Relaxed structures from a DFT study of Cu(P(CH3)3)Cp adsorbed on Cu(111)

They can include metastable forms and reference structures, such as a clean host or a free molecule. Learned potentials proposed many of the starting structures, and made any amorphous part.

A slab (C8Cu101H14P), relaxed in rev-vdW-DF2 with the first 50 atoms held:
124
Lattice="12.7551 0 0 -6.3776 11.0463 0 0 0 25" pbc="T T F"
Cu 1.275 0.736 6
Cu 3.826 0.736 6
Cu 6.378 0.736 6
Cu 8.929 0.736 6
Cu 11.48 0.736 6
Cu 0 2.946 6
Cu 2.551 2.946 6
Cu 5.102 2.946 6
Cu 7.653 2.946 6
Cu 10.204 2.946 6
Cu -1.276 5.155 6
Cu 1.275 5.155 6
Cu 3.826 5.155 6
Cu 6.378 5.155 6
Cu 8.929 5.155 6
Cu -2.551 7.364 6
Cu 0 7.364 6
Cu 2.551 7.364 6
Cu 5.102 7.364 6
Cu 7.653 7.364 6
Cu -3.827 9.573 6
Cu -1.276 9.573 6
Cu 1.275 9.573 6
Cu 3.826 9.573 6
Cu 6.378 9.573 6
Cu 0 0 8.083
Cu 2.551 0 8.083
Cu 5.102 0 8.083
Cu 7.653 0 8.083
Cu 10.204 0 8.083
Cu -1.276 2.209 8.083
Cu 1.276 2.209 8.083
Cu 3.826 2.209 8.083
Cu 6.378 2.209 8.083
Cu 8.929 2.209 8.083
Cu -2.551 4.418 8.083
Cu 0 4.418 8.083
Cu 2.551 4.418 8.083
Cu 5.102 4.418 8.083
Cu 7.653 4.418 8.083
Cu -3.827 6.628 8.083
Cu -1.276 6.628 8.083
Cu 1.275 6.628 8.083
Cu 3.826 6.628 8.083
Cu 6.378 6.628 8.083
Cu -5.102 8.837 8.083
Cu -2.551 8.837 8.083
Cu 0 8.837 8.083
Cu 2.551 8.837 8.083
Cu 5.102 8.837 8.083
Cu -0.006 1.472 10.143
Cu 2.549 1.474 10.141
Cu 5.103 1.473 10.144
Cu 7.652 1.47 10.149
Cu 10.199 1.472 10.148
Cu -1.283 3.687 10.147
Cu 1.273 3.686 10.146
Cu 3.828 3.686 10.146
Cu 6.378 3.679 10.138
Cu 8.922 3.68 10.14
Cu -2.553 5.901 10.149
Cu 5.097 5.9 10.146
Cu -1.279 8.105 10.15
Cu 3.82 8.107 10.148
Cu -0.002 10.311 10.15
Cu -0.003 5.895 10.152
Cu 2.547 5.895 10.152
Cu 7.65 5.918 10.176
Cu -3.841 8.098 10.183
Cu 1.271 8.103 10.152
Cu 6.387 8.099 10.185
Cu -5.106 10.3 10.157
Cu -2.56 10.303 10.154
Cu 2.549 10.311 10.153
Cu 5.107 10.303 10.16
Cu 1.271 0.741 12.184
Cu 3.829 0.749 12.193
Cu 6.373 0.74 12.214
Cu 8.92 0.74 12.219
Cu 11.463 0.742 12.204
Cu 5.093 2.943 12.213
Cu 7.646 2.944 12.208
Cu 10.2 2.943 12.215
Cu -0.008 2.953 12.195
Cu 2.546 2.951 12.201
Cu 6.346 5.131 12.168
Cu 8.943 5.134 12.173
Cu -1.276 5.158 12.218
Cu 1.269 5.157 12.216
Cu 3.813 5.155 12.216
Cu -2.538 7.371 12.215
Cu -0.002 7.368 12.22
Cu 2.538 7.368 12.218
Cu 5.069 7.369 12.202
Cu -1.274 9.58 12.213
Cu 1.269 9.578 12.219
Cu 3.816 9.579 12.221
Cu 7.647 7.392 12.348
Cu -3.818 9.598 12.25
Cu 6.363 9.592 12.267
H 7.504 6.125 13.983
Cu -5.033 8.938 14.388
H 0.942 1.622 14.455
H 3.699 0.63 14.72
C 7.6 6.92 14.75
H -2.959 6.726 15.248
H 5.424 7.184 15.314
C 0.716 1.195 15.447
H -0.357 0.958 15.474
C -3.967 6.955 15.59
C 6.467 7.206 15.623
C 3.424 0.281 15.729
P -4.681 10.721 15.723
H -2.28 10.502 16
H 0.951 1.946 16.217
H 3.544 1.111 16.442
C 8.382 7.219 16.891
C 6.959 7.371 16.913
C -4.985 10.474 17.518
H 6.724 10.185 17.679
H -3.716 7.294 17.757
H 6.36 7.585 17.797
H -4.341 9.676 17.903
H 1.601 0.367 18.052

A slab (C8Cu101H14P), relaxed in rev-vdW-DF2 with the first 50 atoms held:
124
Lattice="12.7551 0 0 -6.3776 11.0463 0 0 0 25" pbc="T T F"
Cu 1.275 0.736 6
Cu 3.826 0.736 6
Cu 6.378 0.736 6
Cu 8.929 0.736 6
Cu 11.48 0.736 6
Cu 0 2.946 6
Cu 2.551 2.946 6
Cu 5.102 2.946 6
Cu 7.653 2.946 6
Cu 10.204 2.946 6
Cu -1.276 5.155 6
Cu 1.275 5.155 6
Cu 3.826 5.155 6
Cu 6.378 5.155 6
Cu 8.929 5.155 6
Cu -2.551 7.364 6
Cu 0 7.364 6
Cu 2.551 7.364 6
Cu 5.102 7.364 6
Cu 7.653 7.364 6
Cu -3.827 9.573 6
Cu -1.276 9.573 6
Cu 1.275 9.573 6
Cu 3.826 9.573 6
Cu 6.378 9.573 6
Cu 0 0 8.083
Cu 2.551 0 8.083
Cu 5.102 0 8.083
Cu 7.653 0 8.083
Cu 10.204 0 8.083
Cu -1.276 2.209 8.083
Cu 1.276 2.209 8.083
Cu 3.826 2.209 8.083
Cu 6.378 2.209 8.083
Cu 8.929 2.209 8.083
Cu -2.551 4.418 8.083
Cu 0 4.418 8.083
Cu 2.551 4.418 8.083
Cu 5.102 4.418 8.083
Cu 7.653 4.418 8.083
Cu -3.827 6.628 8.083
Cu -1.276 6.628 8.083
Cu 1.275 6.628 8.083
Cu 3.826 6.628 8.083
Cu 6.378 6.628 8.083
Cu -5.102 8.837 8.083
Cu -2.551 8.837 8.083
Cu 0 8.837 8.083
Cu 2.551 8.837 8.083
Cu 5.102 8.837 8.083
Cu 2.542 1.476 10.146
Cu 5.092 1.474 10.145
Cu 7.657 1.474 10.137
Cu 10.206 1.476 10.149
Cu 6.375 3.68 10.146
Cu 8.929 3.682 10.143
Cu 5.096 5.893 10.146
Cu 7.651 5.893 10.14
Cu 1.267 8.098 10.15
Cu 3.819 8.104 10.149
Cu 6.374 8.106 10.143
Cu 2.55 10.316 10.14
Cu 5.099 10.315 10.147
Cu -0.003 1.475 10.153
Cu -1.278 3.685 10.151
Cu 1.27 3.686 10.152
Cu 3.821 3.685 10.152
Cu -2.549 5.904 10.155
Cu -0.005 5.893 10.151
Cu 2.547 5.893 10.153
Cu -3.82 8.108 10.158
Cu -1.28 8.115 10.185
Cu -5.094 10.31 10.159
Cu -2.545 10.303 10.183
Cu -0.024 10.3 10.175
Cu 1.264 0.744 12.219
Cu 8.927 0.744 12.208
Cu 11.473 0.743 12.218
Cu 3.804 0.764 12.196
Cu 6.384 0.777 12.165
Cu 10.199 2.949 12.214
Cu -0.008 2.95 12.219
Cu 2.54 2.957 12.218
Cu 5.095 2.959 12.215
Cu 7.651 2.956 12.21
Cu 8.922 5.148 12.187
Cu -1.281 5.154 12.217
Cu 1.27 5.157 12.22
Cu 3.821 5.161 12.217
Cu 6.368 5.16 12.2
Cu 0.001 7.352 12.219
Cu 2.549 7.364 12.22
Cu 5.095 7.368 12.204
Cu 7.644 7.369 12.185
Cu 1.3 9.571 12.176
Cu 3.826 9.579 12.215
Cu 6.363 9.584 12.201
Cu -2.567 7.349 12.256
Cu -3.85 9.578 12.263
Cu -1.301 9.566 12.347
H -0.288 10.354 13.982
Cu -2.616 8.767 14.394
H 8.054 5.699 14.517
H 6.524 8.215 14.621
C -0.959 9.923 14.753
H 4.082 0.657 15.167
H 0.292 8.155 15.401
C 8.435 5.926 15.526
C -1.802 10.809 15.546
H 9.408 5.427 15.643
C 6.93 8.374 15.633
P -4.113 7.734 15.725
C -0.422 8.93 15.673
H 6.933 9.456 15.831
H 7.725 5.536 16.271
H 6.285 7.864 16.365
C -0.896 9.228 16.943
C -1.744 10.38 16.866
C -3.802 7.83 17.533
H -2.256 10.846 17.707
H -2.835 7.37 17.768
H -0.663 8.677 17.853
H -3.776 8.877 17.854
H 8.151 7.296 18.065

A slab (C8Cu101H14P), relaxed in rev-vdW-DF2 with the first 50 atoms held:
124
Lattice="12.7551 0 0 -6.3776 11.0463 0 0 0 25" pbc="T T F"
Cu 1.275 0.736 6
Cu 3.826 0.736 6
Cu 6.378 0.736 6
Cu 8.929 0.736 6
Cu 11.48 0.736 6
Cu 0 2.946 6
Cu 2.551 2.946 6
Cu 5.102 2.946 6
Cu 7.653 2.946 6
Cu 10.204 2.946 6
Cu -1.276 5.155 6
Cu 1.275 5.155 6
Cu 3.826 5.155 6
Cu 6.378 5.155 6
Cu 8.929 5.155 6
Cu -2.551 7.364 6
Cu 0 7.364 6
Cu 2.551 7.364 6
Cu 5.102 7.364 6
Cu 7.653 7.364 6
Cu -3.827 9.573 6
Cu -1.276 9.573 6
Cu 1.275 9.573 6
Cu 3.826 9.573 6
Cu 6.378 9.573 6
Cu 0 0 8.083
Cu 2.551 0 8.083
Cu 5.102 0 8.083
Cu 7.653 0 8.083
Cu 10.204 0 8.083
Cu -1.276 2.209 8.083
Cu 1.276 2.209 8.083
Cu 3.826 2.209 8.083
Cu 6.378 2.209 8.083
Cu 8.929 2.209 8.083
Cu -2.551 4.418 8.083
Cu 0 4.418 8.083
Cu 2.551 4.418 8.083
Cu 5.102 4.418 8.083
Cu 7.653 4.418 8.083
Cu -3.827 6.628 8.083
Cu -1.276 6.628 8.083
Cu 1.275 6.628 8.083
Cu 3.826 6.628 8.083
Cu 6.378 6.628 8.083
Cu -5.102 8.837 8.083
Cu -2.551 8.837 8.083
Cu 0 8.837 8.083
Cu 2.551 8.837 8.083
Cu 5.102 8.837 8.083
Cu -0.005 1.472 10.148
Cu 2.545 1.473 10.143
Cu 5.099 1.474 10.14
Cu 7.654 1.473 10.142
Cu 10.204 1.47 10.148
Cu -1.281 3.68 10.14
Cu 1.269 3.686 10.148
Cu 3.823 3.686 10.146
Cu 6.378 3.686 10.146
Cu 8.93 3.679 10.137
Cu -0.002 5.901 10.15
Cu 7.648 5.899 10.145
Cu 6.371 8.107 10.147
Cu 2.549 10.311 10.15
Cu -2.554 5.918 10.176
Cu 2.548 5.894 10.152
Cu 5.098 5.894 10.152
Cu -3.816 8.099 10.185
Cu -1.29 8.098 10.184
Cu 1.272 8.104 10.15
Cu 3.822 8.103 10.152
Cu -5.097 10.302 10.16
Cu -2.554 10.301 10.158
Cu -0.009 10.303 10.153
Cu 5.1 10.311 10.153
Cu 1.261 0.742 12.204
Cu 3.821 0.742 12.186
Cu 6.381 0.748 12.185
Cu 8.925 0.74 12.212
Cu 11.472 0.739 12.219
Cu -0.004 2.943 12.215
Cu 7.644 2.943 12.21
Cu 10.197 2.944 12.208
Cu 2.544 2.952 12.2
Cu 5.095 2.95 12.202
Cu -1.26 5.135 12.175
Cu 8.898 5.13 12.166
Cu 1.275 5.157 12.219
Cu 3.819 5.157 12.217
Cu 6.363 5.155 12.216
Cu 0.012 7.371 12.218
Cu 2.548 7.368 12.22
Cu 5.088 7.368 12.218
Cu 7.619 7.369 12.198
Cu -1.266 9.597 12.25
Cu 1.277 9.579 12.213
Cu 3.821 9.578 12.219
Cu 6.368 9.579 12.221
Cu -2.556 7.391 12.349
Cu -3.838 9.59 12.269
H -2.763 6.13 13.983
Cu -2.462 8.932 14.394
H 3.104 1.491 14.541
H 5.99 0.935 14.575
C -2.654 6.92 14.753
H -0.479 6.638 15.299
H 7.924 7.266 15.271
C 5.866 0.51 15.585
C 3.045 1.057 15.552
C -1.484 6.904 15.62
C -3.794 7.249 15.602
H 2.023 0.677 15.696
P -2.137 10.727 15.718
H 0.291 10.823 15.748
H 5.948 1.322 16.325
H 3.258 1.843 16.292
C -1.909 7.18 16.912
C -3.325 7.391 16.903
C -2.22 10.432 17.529
H -1.269 7.227 17.793
H -3.935 7.621 17.775
H -1.455 9.704 17.825
H -3.205 10.03 17.797
H 4.326 0.337 18.056

A slab (C8Cu101H14P), relaxed in rev-vdW-DF2 with the first 50 atoms held:
124
Lattice="12.7551 0 0 -6.3776 11.0463 0 0 0 25" pbc="T T F"
Cu 1.275 0.736 6
Cu 3.826 0.736 6
Cu 6.378 0.736 6
Cu 8.929 0.736 6
Cu 11.48 0.736 6
Cu 0 2.946 6
Cu 2.551 2.946 6
Cu 5.102 2.946 6
Cu 7.653 2.946 6
Cu 10.204 2.946 6
Cu -1.276 5.155 6
Cu 1.275 5.155 6
Cu 3.826 5.155 6
Cu 6.378 5.155 6
Cu 8.929 5.155 6
Cu -2.551 7.364 6
Cu 0 7.364 6
Cu 2.551 7.364 6
Cu 5.102 7.364 6
Cu 7.653 7.364 6
Cu -3.827 9.573 6
Cu -1.276 9.573 6
Cu 1.275 9.573 6
Cu 3.826 9.573 6
Cu 6.378 9.573 6
Cu 0 0 8.083
Cu 2.551 0 8.083
Cu 5.102 0 8.083
Cu 7.653 0 8.083
Cu 10.204 0 8.083
Cu -1.276 2.209 8.083
Cu 1.276 2.209 8.083
Cu 3.826 2.209 8.083
Cu 6.378 2.209 8.083
Cu 8.929 2.209 8.083
Cu -2.551 4.418 8.083
Cu 0 4.418 8.083
Cu 2.551 4.418 8.083
Cu 5.102 4.418 8.083
Cu 7.653 4.418 8.083
Cu -3.827 6.628 8.083
Cu -1.276 6.628 8.083
Cu 1.275 6.628 8.083
Cu 3.826 6.628 8.083
Cu 6.378 6.628 8.083
Cu -5.102 8.837 8.083
Cu -2.551 8.837 8.083
Cu 0 8.837 8.083
Cu 2.551 8.837 8.083
Cu 5.102 8.837 8.083
Cu 0.001 1.471 10.147
Cu 5.097 1.474 10.143
Cu 7.653 1.473 10.146
Cu -1.273 3.679 10.146
Cu 6.374 3.684 10.142
Cu 8.93 3.685 10.148
Cu -2.556 5.899 10.137
Cu 7.651 5.897 10.144
Cu -3.833 8.107 10.149
Cu -1.284 8.103 10.139
Cu 1.28 8.1 10.149
Cu 3.826 8.102 10.149
Cu -2.557 10.312 10.147
Cu -0.002 10.307 10.148
Cu 2.545 1.487 10.161
Cu 10.202 1.472 10.15
Cu 1.276 3.697 10.186
Cu 3.814 3.689 10.158
Cu 0.02 5.881 10.176
Cu 2.538 5.886 10.185
Cu 5.088 5.893 10.155
Cu 6.375 8.103 10.15
Cu -5.104 10.314 10.152
Cu 2.551 10.312 10.151
Cu 5.101 10.311 10.15
Cu 1.269 0.737 12.219
Cu 3.819 0.733 12.202
Cu 6.374 0.739 12.2
Cu 8.922 0.741 12.216
Cu 11.472 0.735 12.217
Cu -0.019 2.927 12.202
Cu 5.098 2.949 12.188
Cu 7.648 2.948 12.204
Cu 10.192 2.944 12.216
Cu -1.315 5.153 12.168
Cu 6.383 5.163 12.188
Cu 8.917 5.161 12.212
Cu -2.561 7.372 12.209
Cu -0.017 7.401 12.171
Cu 2.558 7.388 12.212
Cu 5.103 7.375 12.215
Cu 7.648 7.372 12.214
Cu -3.834 9.578 12.217
Cu -1.286 9.584 12.214
Cu 1.272 9.584 12.216
Cu 3.824 9.582 12.217
Cu 6.373 9.579 12.217
Cu 2.554 2.939 12.271
Cu 3.845 5.163 12.254
Cu 1.293 5.149 12.354
H 0.128 5.675 13.987
Cu 2.674 4.448 14.41
H 5.281 1.829 14.549
H 6.361 4.554 14.572
C 0.867 5.355 14.75
H 1.818 7.347 15.241
H -0.007 3.348 15.32
C 4.889 2.012 15.562
C 0.547 4.235 15.624
C 5.942 4.684 15.583
C 1.508 6.362 15.584
H 4.021 1.353 15.71
P 4.37 3.758 15.729
H 5.755 5.756 15.739
H 5.67 1.77 16.298
H 6.674 4.322 16.321
C 0.944 4.577 16.913
C 1.534 5.879 16.888
C 4.09 3.851 17.542
H 3.224 3.239 17.819
H 0.821 3.955 17.799
H 3.893 4.888 17.837
H 1.935 6.409 17.751
H 4.987 3.482 18.063
